Relaxed structures from a DFT study of interstitial H in amorphous Ga-Zn oxide (Ga:Zn = 1:2)

They can include metastable forms and reference structures, such as a clean host or a free molecule. Learned potentials proposed many of the starting structures, and made any amorphous part.

A periodic cell (Ga24HO84Zn48, charge +1), relaxed in r2SCAN:
157
Lattice="12.6194 0 0 0 12.6194 0 0 0 12.6194" pbc="T T T"
O 3.123 0.074 0.071
Zn 2.091 1.863 0.068
O 3.321 3.323 0.146
O 8.666 12.071 0.154
Ga 10.131 0.525 0.281
Ga 2.557 10.88 0.282
Zn 3.423 7.425 0.407
Zn 11.694 10.307 0.441
O 1.605 8.314 0.53
O 6.724 9.423 0.453
O 11.79 3.816 0.907
Zn 7.637 7.695 0.945
Zn 4.818 0.496 1.044
Zn 8.402 10.392 1.024
O 9.434 8.591 1.082
O 2.364 5.947 1.226
Ga 5.151 9.684 1.395
O 0.903 1.45 1.501
Ga 6.136 3.597 1.462
O 11.671 7.085 1.546
Ga 3.258 4.434 1.644
O 10.439 1.343 1.914
O 5.024 5.017 1.859
Ga 1.01 7.016 1.874
O 5.44 1.994 2.039
Ga 12.024 2.339 1.978
O 4.46 8.136 2.123
O 2.062 10.925 2.051
Zn 11.328 5.198 2.189
O 11.808 9.869 2.243
O 5.167 11.364 2.197
Ga 10.687 8.456 2.492
Zn 1.704 0.144 2.591
O 7.589 3.794 2.563
O 7.385 6.94 2.725
O 8.046 10.333 2.932
O 7.933 0.662 3.151
O 2.893 3.529 3.157
Zn 5.389 6.407 3.164
Zn 0.88 9.885 3.19
Zn 6.815 11.814 3.195
O 0.379 5.553 3.283
Zn 4.25 2.256 3.55
Ga 8.046 5.331 3.458
O 9.874 5.322 3.497
O 1.478 7.923 3.526
Ga 9.664 1.003 3.629
O 3.348 0.538 3.671
O 12.077 2.817 3.736
Zn 7.324 2.332 3.825
Zn 7.971 8.518 3.751
Zn 3.476 8.315 3.864
Zn 4.028 11.394 3.898
Zn 1.2 3.853 3.992
H 0.18 1.179 4.196
O 9.974 8.72 4.162
O 0.684 0.341 4.309
Zn 9.424 10.722 4.287
O 10.537 12.204 4.279
Zn 10.582 3.812 4.475
O 9.18 2.424 4.826
O 6.727 5.375 4.802
Ga 0.755 6.62 4.795
O 4.378 6.896 4.847
O 6.45 8.77 4.859
O 3.289 9.96 4.899
O 5.74 2.197 5.016
O 0.398 10.182 5.081
O 5.796 11.76 5.052
Zn 2.275 1.042 5.274
Zn 11.989 12.009 5.528
O 1.571 2.769 5.586
Zn 11.427 9.018 5.64
O 1.876 5.531 5.759
Zn 6.147 7.07 5.761
O 11.927 7.184 5.77
Ga 6.597 10.259 5.861
Ga 5.417 0.677 6.042
Zn 6.078 3.93 5.984
O 8.381 10.669 5.961
Ga 1.909 9.837 6.106
O 11.078 3.985 6.374
Zn 3.278 6.707 6.485
O 3.647 0.649 6.587
Zn 12.515 2.671 6.602
Zn 2.555 3.944 6.716
Zn 9.303 3.193 6.812
O 1.876 8.145 6.85
O 11.047 10.575 6.793
O 12.117 0.823 6.869
Zn 11.261 5.83 6.975
O 4.448 3.684 7.179
O 7.588 4.032 7.238
O 7.169 7.155 7.409
Ga 9.338 10.6 7.527
O 6.156 9.967 7.607
O 1.749 10.803 7.718
O 6.063 0.672 7.809
Ga 7.89 5.611 8.135
Zn 2.965 12.251 8.055
Zn 10.85 0.602 8.24
O 1.123 3.259 8.203
O 4.116 6.436 8.178
Zn 12.414 10.882 8.245
O 9.733 5.747 8.261
Ga 0.747 7.852 8.293
Zn 7.891 0.83 8.429
Zn 4.308 2.132 8.363
O 0.034 6.169 8.414
O 9.576 2.133 8.465
Ga 7.148 8.668 8.508
O 9.265 12.136 8.486
Zn 5.077 4.856 8.669
O 12.068 9.034 8.733
O 8.943 9.17 8.659
Zn 5.766 11.472 8.752
Zn 1.107 1.646 9.282
Ga 0.754 4.707 9.285
O 2.993 1.113 9.356
O 12.463 12.487 9.393
O 3.964 11.243 9.543
Zn 2.479 10.093 9.631
O 6.721 5.479 9.654
Zn 3.179 6.846 9.787
O 1.867 8.296 9.839
Zn 10.496 8.583 9.76
Ga 10.446 5.38 9.933
O 4.833 3.291 9.998
O 6.147 8.413 10.034
O 2.205 5.195 10.207
O 7.588 1.627 10.31
Ga 9.263 2.45 10.259
O 11.878 4.267 10.264
O 6.785 11.163 10.309
O 9.211 4.208 10.661
Zn 3.878 0.118 10.846
Ga 6.021 6.799 10.838
O 10.198 6.946 10.788
Ga 6.027 2.397 11.071
O 0.724 1.637 11.25
Zn 3.555 4.371 11.216
Ga 0.2 12.422 11.197
Zn 5.798 9.884 11.279
O 4.288 6.512 11.432
O 1.411 10.902 11.38
Zn 7.381 12.512 11.435
O 10.364 1.74 11.525
Zn 0.795 8.725 11.464
Zn 7.778 4.885 11.587
O 11.548 9.137 11.57
O 5.523 0.766 11.775
Zn 11.882 3.042 11.76
O 7.2 6.529 12.197
O 6.667 3.52 12.341
Zn 10.707 7.589 12.467
O 4.084 9.874 12.458
O 11.626 12.104 12.527

A periodic cell (Ga24HO84Zn48, charge +1), relaxed in HSE06:
157
Lattice="12.6194 0 0 0 12.6194 0 0 0 12.6194" pbc="T T T"
O 3.127 0.092 0.061
Zn 2.079 1.863 0.077
O 8.67 12.065 0.147
O 3.3 3.331 0.151
Ga 10.127 0.523 0.273
Ga 2.562 10.909 0.272
Zn 3.422 7.4 0.425
Zn 11.717 10.322 0.436
O 1.605 8.282 0.525
O 6.716 9.418 0.462
O 11.772 3.807 0.913
Zn 7.629 7.688 0.943
Zn 4.828 0.491 1.034
Zn 8.397 10.385 1.019
O 9.431 8.583 1.082
O 2.36 5.934 1.247
Ga 5.137 9.691 1.387
O 0.895 1.451 1.51
Ga 6.13 3.595 1.467
O 11.671 7.079 1.552
Ga 3.256 4.425 1.652
O 10.435 1.334 1.906
O 5.019 5.009 1.868
Ga 1.007 7.009 1.874
O 5.431 1.996 2.03
Ga 12.013 2.333 1.976
O 2.036 10.934 2.025
O 4.456 8.146 2.115
Zn 11.33 5.197 2.197
O 11.811 9.858 2.231
O 5.168 11.361 2.2
Ga 10.69 8.456 2.48
Zn 1.691 0.143 2.602
O 7.577 3.794 2.566
O 7.389 6.933 2.724
O 8.051 10.331 2.929
O 7.929 0.657 3.139
O 2.9 3.526 3.166
Zn 5.393 6.388 3.183
Zn 0.879 9.877 3.182
Zn 6.819 11.802 3.202
O 0.378 5.547 3.291
Zn 4.251 2.241 3.544
Ga 8.046 5.325 3.455
O 9.865 5.297 3.496
O 1.473 7.914 3.523
Ga 9.656 0.994 3.616
O 3.338 0.534 3.68
O 12.076 2.814 3.728
Zn 7.979 8.515 3.741
Zn 7.331 2.322 3.82
Zn 3.474 8.31 3.857
Zn 4.04 11.401 3.909
Zn 1.2 3.841 3.986
O 9.983 8.715 4.149
H 0.179 1.19 4.197
O 0.677 0.355 4.316
Zn 9.424 10.712 4.289
O 10.529 12.198 4.26
Zn 10.578 3.793 4.479
O 9.179 2.406 4.819
O 6.725 5.372 4.795
Ga 0.757 6.613 4.793
O 4.39 6.913 4.855
O 6.477 8.769 4.871
O 3.272 9.962 4.883
O 5.748 2.187 5.017
O 0.399 10.183 5.076
O 5.803 11.754 5.061
Zn 2.27 1.053 5.278
Zn 11.97 12.022 5.519
O 1.565 2.778 5.596
Zn 11.437 9.015 5.63
O 1.889 5.552 5.765
Zn 6.169 7.073 5.76
O 11.934 7.179 5.768
Ga 6.61 10.256 5.865
Ga 5.419 0.673 6.043
Zn 6.078 3.921 5.983
O 8.387 10.673 5.964
Ga 1.904 9.842 6.099
O 11.072 3.986 6.375
Zn 3.281 6.736 6.491
O 3.652 0.64 6.576
Zn 12.512 2.669 6.614
Zn 2.547 3.96 6.717
Zn 9.306 3.193 6.818
O 11.047 10.571 6.791
O 12.092 0.826 6.868
O 1.877 8.165 6.86
Zn 11.263 5.83 6.98
O 4.445 3.68 7.182
O 7.591 4.04 7.228
O 7.178 7.15 7.419
Ga 9.344 10.601 7.526
O 6.171 9.958 7.606
O 1.75 10.812 7.707
O 6.063 0.664 7.806
Zn 2.971 12.256 8.048
Ga 7.892 5.606 8.137
O 1.11 3.274 8.217
O 4.109 6.431 8.185
Zn 12.419 10.888 8.233
Zn 10.844 0.603 8.254
O 9.731 5.74 8.27
Ga 0.748 7.861 8.295
Zn 7.889 0.831 8.436
Zn 4.324 2.131 8.366
O 0.042 6.179 8.412
O 9.564 2.132 8.473
Ga 7.16 8.663 8.507
O 9.259 12.134 8.48
Zn 5.072 4.854 8.667
O 12.077 9.043 8.737
O 8.947 9.177 8.657
Zn 5.765 11.452 8.755
O 2.997 1.118 9.349
Zn 1.123 1.668 9.301
Ga 0.747 4.722 9.294
O 12.459 12.492 9.391
O 3.958 11.251 9.528
O 6.72 5.475 9.648
Zn 2.471 10.102 9.62
Zn 3.176 6.842 9.795
O 1.872 8.3 9.834
Zn 10.503 8.59 9.762
Ga 10.438 5.387 9.941
O 4.836 3.289 10.007
O 6.164 8.404 10.032
O 2.198 5.196 10.216
O 7.585 1.636 10.314
Ga 9.256 2.456 10.261
O 11.876 4.291 10.275
O 6.781 11.166 10.314
O 9.211 4.21 10.667
Zn 3.884 0.117 10.838
Ga 6.027 6.792 10.829
O 10.211 6.953 10.787
Ga 6.026 2.398 11.077
Zn 3.552 4.371 11.221
Ga 0.196 12.429 11.188
O 0.717 1.639 11.253
Zn 5.825 9.867 11.284
O 4.299 6.513 11.431
O 1.412 10.919 11.38
Zn 7.387 12.515 11.429
O 10.351 1.746 11.526
Zn 0.809 8.713 11.464
Zn 7.776 4.875 11.6
O 11.566 9.134 11.58
O 5.528 0.768 11.769
Zn 11.866 3.053 11.76
O 7.214 6.535 12.178
O 6.659 3.519 12.347
Zn 10.71 7.601 12.468
O 4.088 9.91 12.455
O 11.619 12.11 12.508

A periodic cell (Ga24HO84Zn48, charge +1), relaxed in r2SCAN:
157
Lattice="12.6194 0 0 0 12.6194 0 0 0 12.6194" pbc="T T T"
O 11.611 12.176 0.038
O 1.87 8.688 0.117
O 3.084 12.56 0.115
Zn 3.666 7.585 0.166
O 3.203 3.181 0.293
Ga 2.48 10.661 0.276
O 8.72 12.101 0.258
Ga 10.151 0.625 0.401
Zn 2.041 1.625 0.381
Zn 11.627 10.32 0.384
O 6.85 9.422 0.454
O 12.103 3.807 0.831
O 12.123 6.862 0.898
Zn 7.675 7.629 0.942
O 2.503 6.103 0.97
Zn 8.512 10.347 1.05
Zn 4.75 0.464 1.058
O 9.518 8.368 1.202
Ga 1.213 7.381 1.268
Ga 5.258 9.756 1.369
Ga 6.103 3.559 1.583
Ga 3.222 4.541 1.563
O 5.017 5.026 1.826
O 0.93 1.354 1.947
O 10.526 1.573 1.994
Zn 11.937 5.315 2.039
O 4.515 8.188 2.02
O 5.376 1.96 2.104
Ga 12.172 2.493 2.095
O 11.767 9.704 2.133
O 2.07 10.888 2.079
O 5.21 11.407 2.218
O 7.569 3.849 2.69
Ga 10.746 8.288 2.656
O 7.327 6.965 2.769
O 8.069 10.405 2.923
Zn 0.844 9.791 3.013
Zn 1.579 12.545 3.001
O 7.997 0.726 3.149
Zn 5.239 6.471 3.11
O 1.516 7.85 3.053
O 2.861 3.758 3.17
Zn 6.843 11.902 3.171
Zn 4.1 2.33 3.525
O 12.21 3.793 3.472
O 11.541 6.781 3.474
Ga 9.717 1.063 3.625
Ga 7.784 5.391 3.658
Zn 3.358 8.379 3.688
Zn 7.944 8.584 3.728
O 3.283 0.623 3.819
Zn 7.359 2.339 3.927
Zn 4.049 11.472 3.883
H 10.138 6.161 4.084
O 10.694 12.257 4.138
O 9.885 8.848 4.248
Zn 9.476 10.826 4.226
Zn 1.422 4.202 4.336
O 9.483 5.464 4.361
Zn 10.634 3.873 4.573
Ga 0.372 7.291 4.64
O 3.248 9.996 4.746
O 9.315 2.449 4.834
O 4.219 7.008 4.789
O 6.388 5.411 4.85
O 6.451 8.853 4.86
O 0.353 9.291 4.857
O 1.132 11.997 4.946
O 5.733 2.202 5
O 5.805 11.833 5.033
O 1.404 5.901 5.254
Zn 2.197 1.014 5.465
Zn 11.924 12.297 5.597
Zn 5.962 7.184 5.72
O 1.714 2.887 5.78
Zn 11.156 9.109 5.771
Ga 1.734 10.21 5.765
Ga 6.656 10.361 5.82
O 8.423 10.888 5.92
Zn 6.01 3.891 6.017
Ga 5.391 0.718 6.056
Zn 2.934 6.711 6.246
O 11.949 7.454 6.342
O 11.128 4.022 6.468
O 3.672 0.676 6.719
Zn 0 2.826 6.773
O 11.133 10.775 6.769
O 12.007 1.048 6.902
Zn 9.367 3.248 6.92
O 2.092 8.403 6.943
O 7.614 4.033 7.127
Zn 11.21 5.844 7.083
Zn 2.685 3.899 7.181
O 4.596 3.436 7.313
O 7.059 7.164 7.344
Ga 9.389 10.759 7.481
O 1.649 10.911 7.511
O 6.22 9.992 7.551
O 6.098 0.644 7.831
Ga 7.786 5.606 8.043
O 3.348 5.722 7.96
Ga 0.582 7.845 7.979
Zn 2.904 12.21 8.114
O 9.614 5.72 8.277
Zn 12.462 10.964 8.318
Zn 10.874 0.731 8.385
O 1.16 3.237 8.418
Ga 7.261 8.702 8.387
Zn 7.891 0.827 8.532
Zn 4.473 1.878 8.482
O 0.035 6.138 8.473
O 9.047 9.206 8.452
O 9.534 2.196 8.578
Zn 2.828 9.526 8.593
O 9.32 12.192 8.565
Zn 4.957 4.747 8.713
Zn 5.743 11.432 8.747
O 12.132 9.126 8.793
O 3.918 10.975 9.342
Ga 0.636 4.716 9.427
O 3.05 0.966 9.505
Zn 1.213 1.612 9.472
O 6.559 5.471 9.52
O 12.451 12.593 9.458
O 1.86 8.192 9.597
Zn 10.492 8.652 9.712
Zn 2.918 6.597 9.768
Ga 10.276 5.418 9.982
O 6.405 8.457 9.982
O 4.781 3.167 10.113
O 11.68 4.238 10.236
O 6.823 11.213 10.283
O 7.562 1.609 10.403
Ga 9.2 2.509 10.367
O 2.014 5.048 10.534
O 9.045 4.268 10.745
Ga 6.046 6.845 10.706
O 10.07 7.039 10.73
Zn 3.822 12.368 10.904
Zn 0.779 9.071 10.96
O 4.29 6.769 11.148
Ga 5.974 2.275 11.2
Zn 3.27 3.845 11.166
Zn 5.918 9.862 11.25
Ga 0.169 12.454 11.289
O 0.754 1.637 11.428
O 1.294 10.989 11.45
O 11.506 9.229 11.473
Zn 7.416 12.466 11.522
O 10.329 1.808 11.612
Zn 11.912 3.037 11.738
O 5.496 0.614 11.818
Zn 7.625 4.842 11.751
O 7.05 6.523 12.199
Zn 10.789 7.62 12.377
O 4.244 9.981 12.42
O 6.654 3.388 12.469

A periodic cell (Ga24HO84Zn48, charge +1), relaxed in HSE06:
157
Lattice="12.6194 0 0 0 12.6194 0 0 0 12.6194" pbc="T T T"
O 11.594 12.179 0.015
O 1.89 8.684 0.127
O 3.081 12.572 0.112
Zn 3.667 7.564 0.17
O 3.181 3.192 0.3
Ga 2.486 10.674 0.283
O 8.715 12.103 0.254
Ga 10.143 0.624 0.393
Zn 2.025 1.629 0.38
Zn 11.666 10.329 0.366
O 6.843 9.42 0.465
O 12.061 3.795 0.826
O 12.149 6.842 0.875
Zn 7.676 7.631 0.943
O 2.507 6.099 0.985
Zn 4.755 0.459 1.054
Zn 8.496 10.355 1.055
O 9.52 8.364 1.208
Ga 1.22 7.379 1.269
Ga 5.248 9.763 1.364
Ga 6.095 3.559 1.588
Ga 3.22 4.537 1.576
O 5.013 5.023 1.835
O 0.916 1.365 1.949
O 10.521 1.56 1.987
Zn 11.921 5.313 2.02
O 4.516 8.197 2.015
O 5.363 1.967 2.101
Ga 12.155 2.495 2.091
O 11.773 9.697 2.112
O 2.053 10.9 2.073
O 5.211 11.405 2.223
O 7.56 3.855 2.686
Ga 10.741 8.308 2.661
O 7.326 6.968 2.772
O 8.071 10.407 2.928
O 1.515 7.855 3.048
Zn 0.841 9.784 3.005
Zn 1.574 12.555 2.997
O 7.991 0.722 3.148
Zn 5.242 6.478 3.108
O 2.865 3.762 3.18
Zn 6.84 11.894 3.19
Zn 4.098 2.326 3.526
O 12.203 3.795 3.46
O 11.539 6.8 3.454
Ga 9.709 1.062 3.613
Ga 7.783 5.393 3.652
Zn 3.359 8.376 3.69
Zn 7.948 8.589 3.731
O 3.275 0.624 3.824
Zn 7.367 2.338 3.92
Zn 4.051 11.479 3.889
H 10.146 6.162 4.048
O 10.678 12.265 4.142
Zn 9.466 10.832 4.244
Zn 1.415 4.194 4.338
O 9.492 5.467 4.315
O 9.888 8.86 4.251
Zn 10.631 3.877 4.571
Ga 0.367 7.291 4.63
O 3.23 10.002 4.732
O 9.317 2.448 4.816
O 4.232 7.014 4.79
O 6.403 5.406 4.856
O 6.469 8.853 4.875
O 0.354 9.287 4.856
O 1.12 12.004 4.944
O 5.748 2.192 5.008
O 5.805 11.825 5.048
O 1.41 5.91 5.229
Zn 2.198 1.014 5.47
Zn 11.911 12.306 5.598
Zn 5.98 7.18 5.719
O 1.705 2.887 5.789
Zn 11.164 9.101 5.778
Ga 1.723 10.222 5.751
Ga 6.657 10.356 5.834
O 8.416 10.89 5.934
Zn 6.018 3.881 6.024
Ga 5.395 0.715 6.062
Zn 2.93 6.714 6.237
O 11.951 7.442 6.33
O 11.123 4.025 6.461
O 3.678 0.667 6.714
Zn 12.613 2.824 6.785
O 11.123 10.775 6.767
O 11.984 1.054 6.905
Zn 9.372 3.247 6.926
O 2.089 8.399 6.942
O 7.622 4.038 7.128
Zn 11.208 5.843 7.094
Zn 2.683 3.898 7.189
O 4.594 3.428 7.316
O 7.074 7.161 7.351
Ga 9.388 10.758 7.488
O 1.652 10.91 7.495
O 6.227 9.977 7.558
O 6.096 0.633 7.832
Ga 7.79 5.604 8.046
O 3.355 5.72 7.952
Ga 0.583 7.842 7.97
Zn 2.918 12.2 8.109
O 9.614 5.714 8.292
Zn 12.468 10.953 8.308
Zn 10.867 0.723 8.395
O 1.153 3.24 8.427
Ga 7.272 8.693 8.393
Zn 7.887 0.829 8.54
Zn 4.479 1.872 8.484
O 0.05 6.135 8.46
O 9.049 9.212 8.459
O 9.525 2.193 8.584
Zn 2.823 9.521 8.573
O 9.311 12.19 8.563
Zn 4.953 4.737 8.713
O 12.125 9.116 8.766
Zn 5.743 11.412 8.752
O 3.914 10.971 9.333
Ga 0.637 4.723 9.43
O 3.05 0.96 9.498
Zn 1.218 1.611 9.476
O 6.556 5.473 9.505
O 12.453 12.583 9.455
O 1.86 8.196 9.591
Zn 10.503 8.65 9.718
Zn 2.922 6.604 9.762
Ga 10.274 5.421 9.994
O 6.433 8.442 9.991
O 4.776 3.167 10.123
O 11.684 4.253 10.24
O 6.811 11.217 10.294
O 7.554 1.622 10.405
Ga 9.19 2.514 10.366
O 2.022 5.053 10.521
Ga 6.061 6.831 10.703
O 10.086 7.037 10.738
O 9.05 4.267 10.757
Zn 3.824 12.372 10.904
Zn 0.808 9.057 10.981
O 4.305 6.778 11.139
Ga 5.971 2.284 11.204
Zn 3.272 3.86 11.18
Zn 5.94 9.845 11.256
Ga 0.164 12.455 11.282
O 0.743 1.633 11.422
O 11.529 9.217 11.472
O 1.278 10.989 11.481
Zn 7.411 12.478 11.518
O 10.313 1.808 11.608
Zn 11.896 3.036 11.73
O 5.496 0.627 11.819
Zn 7.655 4.832 11.8
O 7.069 6.518 12.194
Zn 10.801 7.627 12.386
O 4.249 10.016 12.421
O 6.645 3.392 12.477

A periodic cell (Ga24HO84Zn48, charge +1), relaxed in r2SCAN:
157
Lattice="12.6194 0 0 0 12.6194 0 0 0 12.6194" pbc="T T T"
O 3.113 0.045 0.067
Zn 2.065 1.814 0.114
O 3.223 3.337 0.216
O 8.464 12.151 0.212
Ga 9.949 0.575 0.303
Zn 3.484 7.422 0.409
O 1.716 8.46 0.439
O 6.742 9.41 0.447
Zn 11.864 10.35 0.352
Ga 2.538 10.852 0.382
Zn 7.674 7.694 0.924
Zn 4.826 0.497 0.978
O 11.823 3.787 0.974
Zn 8.394 10.416 1.01
O 9.461 8.609 1.085
O 2.292 6.013 1.263
Ga 6.06 3.608 1.429
Ga 5.173 9.702 1.386
O 0.856 1.342 1.535
O 11.741 7.107 1.553
Ga 3.169 4.479 1.686
Ga 1.032 7.263 1.719
O 10.332 1.375 1.923
O 4.954 5.026 1.879
O 5.403 1.987 2.013
Ga 11.972 2.254 1.981
O 4.472 8.146 2.11
Zn 11.376 5.223 2.188
O 11.925 9.859 2.157
O 2.215 10.935 2.207
O 5.2 11.389 2.174
O 7.536 3.809 2.507
Ga 10.733 8.53 2.467
Zn 1.716 0.154 2.704
O 7.404 6.952 2.713
O 8.086 10.363 2.931
O 2.848 3.546 3.202
Zn 5.42 6.421 3.156
Zn 0.907 9.924 3.213
Zn 6.816 11.826 3.202
O 7.937 0.664 3.282
Ga 8.056 5.322 3.418
Zn 4.241 2.266 3.538
O 9.875 5.318 3.462
O 1.442 7.881 3.482
O 0.189 5.351 3.558
Ga 9.679 1.06 3.693
Zn 8.022 8.537 3.714
O 3.346 0.569 3.787
Zn 7.319 2.372 3.807
O 12.003 2.613 3.776
Zn 3.465 8.288 3.839
Zn 4.005 11.388 3.823
Zn 1.084 3.674 3.939
O 10.036 8.759 4.15
H 0.159 1.142 4.272
Zn 9.41 10.785 4.32
O 10.561 12.244 4.313
O 0.717 0.338 4.432
Zn 10.657 3.862 4.474
O 9.179 2.508 4.834
O 6.754 5.372 4.781
Ga 0.742 6.586 4.778
O 3.277 9.946 4.847
O 4.431 6.937 4.853
O 6.527 8.788 4.851
O 5.734 2.228 5.007
O 5.743 11.75 5.044
O 0.365 10.155 5.06
Zn 2.281 1.108 5.38
O 1.574 2.864 5.643
Zn 11.967 12.051 5.615
Zn 6.24 7.082 5.725
Zn 11.405 9.046 5.662
O 1.964 5.813 5.894
Ga 6.599 10.282 5.862
Ga 5.429 0.697 6.038
Zn 6.125 3.931 5.987
O 12.108 7.29 5.964
Ga 1.894 9.916 6.034
O 8.382 10.72 6.001
O 11.113 4.017 6.38
Zn 2.708 4.158 6.41
Zn 3.431 6.907 6.562
O 3.683 0.843 6.709
Zn 12.553 2.723 6.731
Zn 9.328 3.201 6.793
O 11.063 10.608 6.828
O 12.15 0.862 6.953
Zn 11.298 5.843 7.005
O 2.156 8.414 7.135
O 4.444 3.785 7.15
O 7.613 4.036 7.246
O 7.188 7.134 7.414
O 6.109 9.891 7.581
Ga 9.352 10.619 7.564
O 1.705 10.964 7.567
O 6.221 0.507 7.692
Zn 2.933 12.32 8.078
Ga 7.914 5.603 8.155
Ga 0.736 7.804 8.242
Zn 10.877 0.596 8.308
Zn 3.917 2.323 8.347
O 1.102 3.173 8.328
O 9.756 5.771 8.27
O 4.162 6.526 8.275
Zn 12.447 10.873 8.31
Zn 7.951 0.821 8.376
O 0.075 6.123 8.436
O 9.588 2.135 8.454
Ga 7.152 8.652 8.504
O 9.317 12.12 8.58
Zn 5.088 4.902 8.671
O 12.087 9.011 8.707
O 8.948 9.165 8.657
Zn 5.776 11.462 8.688
Zn 2.857 9.67 8.844
Ga 0.753 4.656 9.342
Zn 1.008 1.561 9.363
O 3.93 11.136 9.393
O 2.925 1.084 9.45
O 12.448 12.452 9.493
O 6.728 5.473 9.664
O 1.902 8.296 9.789
Zn 10.51 8.589 9.769
Zn 3.138 6.796 9.866
O 4.745 3.325 9.958
Ga 10.427 5.404 9.96
O 6.166 8.4 10.045
Ga 9.214 2.47 10.235
O 7.538 1.645 10.255
O 11.852 4.306 10.329
O 2.18 5.169 10.287
O 6.752 11.14 10.27
O 9.16 4.23 10.624
Ga 6.026 6.79 10.849
O 10.14 6.963 10.81
Zn 3.832 12.577 10.823
Ga 5.954 2.384 10.982
O 0.637 1.658 11.343
Zn 3.543 4.332 11.267
Zn 0.877 8.909 11.316
Zn 5.793 9.875 11.275
Ga 0.073 12.477 11.331
Zn 7.315 12.521 11.366
O 4.301 6.49 11.47
O 11.587 9.108 11.526
O 10.259 1.806 11.568
Zn 7.732 4.845 11.598
O 5.456 0.752 11.687
Zn 11.816 3.066 11.804
O 1.116 10.949 11.801
O 7.173 6.492 12.232
O 6.538 3.517 12.288
Zn 10.735 7.627 12.457
O 4.105 9.934 12.465
O 11.367 12.111 12.512

A periodic cell (Ga24HO84Zn48, charge +1), relaxed in HSE06:
157
Lattice="12.6194 0 0 0 12.6194 0 0 0 12.6194" pbc="T T T"
O 3.116 0.069 0.057
Zn 2.05 1.821 0.124
O 3.209 3.346 0.219
O 8.471 12.149 0.204
Ga 9.948 0.575 0.302
Zn 3.476 7.4 0.424
O 1.708 8.417 0.443
Zn 11.879 10.361 0.35
Ga 2.547 10.896 0.383
O 6.729 9.408 0.456
Zn 7.666 7.691 0.922
Zn 4.838 0.495 0.969
O 11.801 3.776 0.98
Zn 8.386 10.414 1.007
O 9.457 8.607 1.083
O 2.294 5.994 1.277
Ga 6.059 3.605 1.431
Ga 5.156 9.708 1.379
O 0.857 1.356 1.554
O 11.734 7.102 1.554
Ga 3.176 4.468 1.698
Ga 1.026 7.232 1.726
O 10.334 1.364 1.923
O 4.956 5.018 1.887
O 5.395 1.992 2.005
Ga 11.964 2.251 1.985
O 4.469 8.155 2.103
O 11.923 9.851 2.15
Zn 11.373 5.22 2.195
O 2.2 10.951 2.197
O 5.196 11.386 2.176
O 7.531 3.806 2.507
Ga 10.734 8.53 2.454
Zn 1.704 0.159 2.725
O 7.41 6.942 2.71
O 8.084 10.359 2.928
O 2.862 3.547 3.218
Zn 5.428 6.404 3.173
Zn 0.909 9.908 3.201
Zn 6.814 11.813 3.214
O 7.93 0.658 3.259
Ga 8.058 5.314 3.413
Zn 4.246 2.251 3.536
O 9.869 5.289 3.462
O 0.22 5.363 3.524
O 1.442 7.879 3.473
Ga 9.666 1.041 3.682
Zn 8.027 8.533 3.705
O 3.341 0.567 3.806
Zn 7.324 2.361 3.801
O 12.01 2.621 3.771
Zn 3.468 8.28 3.832
Zn 4.007 11.39 3.83
Zn 1.087 3.677 3.938
O 10.039 8.756 4.133
H 0.159 1.159 4.281
Zn 9.409 10.769 4.318
O 10.551 12.233 4.296
O 0.711 0.357 4.445
Zn 10.641 3.833 4.479
O 9.174 2.48 4.832
O 6.759 5.367 4.774
Ga 0.741 6.587 4.764
O 3.263 9.941 4.838
O 4.448 6.95 4.861
O 6.555 8.785 4.864
O 5.745 2.215 5.011
O 0.367 10.152 5.052
O 5.746 11.741 5.053
Zn 2.279 1.122 5.389
Zn 11.415 9.038 5.65
Zn 11.947 12.062 5.606
O 1.573 2.877 5.655
Zn 6.263 7.08 5.726
O 1.981 5.831 5.863
O 12.083 7.268 5.92
Ga 6.612 10.277 5.867
Ga 5.435 0.69 6.041
Zn 6.135 3.921 5.986
Ga 1.887 9.915 6.027
O 8.387 10.724 6.002
O 11.102 4.016 6.378
Zn 2.731 4.179 6.361
Zn 3.424 6.929 6.564
O 3.695 0.849 6.71
Zn 12.548 2.72 6.741
Zn 9.332 3.197 6.801
O 11.064 10.6 6.822
O 12.125 0.86 6.952
Zn 11.295 5.843 7.005
O 4.445 3.792 7.142
O 2.14 8.423 7.139
O 7.62 4.04 7.243
O 7.201 7.128 7.423
O 6.124 9.88 7.579
Ga 9.358 10.617 7.559
O 1.714 10.969 7.554
O 6.23 0.489 7.685
Zn 2.942 12.326 8.075
Ga 7.918 5.598 8.159
Zn 10.872 0.597 8.322
Zn 3.928 2.325 8.343
O 9.756 5.762 8.282
O 4.16 6.532 8.274
Ga 0.744 7.815 8.273
Zn 12.455 10.879 8.295
Zn 7.952 0.815 8.384
O 1.042 3.171 8.357
O 0.093 6.132 8.418
O 9.581 2.133 8.467
Ga 7.164 8.645 8.503
O 9.316 12.112 8.573
Zn 5.08 4.907 8.668
O 12.093 9.018 8.709
O 8.951 9.171 8.653
Zn 5.784 11.443 8.689
Zn 2.851 9.682 8.832
Ga 0.739 4.67 9.347
O 2.922 1.091 9.443
Zn 1.01 1.569 9.389
O 3.931 11.146 9.38
O 12.447 12.451 9.498
O 6.725 5.47 9.658
O 1.911 8.307 9.796
Zn 10.515 8.603 9.774
Zn 3.14 6.796 9.869
O 4.747 3.324 9.959
Ga 10.414 5.415 9.974
O 6.181 8.392 10.042
Ga 9.206 2.475 10.24
O 7.535 1.654 10.257
O 2.187 5.163 10.265
O 6.745 11.146 10.281
O 11.855 4.356 10.362
O 9.159 4.23 10.633
Ga 6.029 6.785 10.84
O 10.14 6.977 10.809
Zn 3.839 12.588 10.812
Ga 5.953 2.389 10.983
Zn 3.534 4.332 11.268
Zn 0.892 8.907 11.339
Zn 5.816 9.859 11.28
Ga 0.065 12.477 11.329
O 0.622 1.654 11.357
Zn 7.318 12.529 11.364
O 4.308 6.495 11.467
O 11.6 9.111 11.53
O 10.246 1.811 11.571
Zn 7.728 4.84 11.608
O 5.46 0.76 11.682
Zn 11.799 3.077 11.804
O 1.115 10.96 11.819
O 7.184 6.5 12.214
O 6.532 3.516 12.292
Zn 10.738 7.64 12.455
O 4.099 9.968 12.467
O 11.362 12.115 12.506
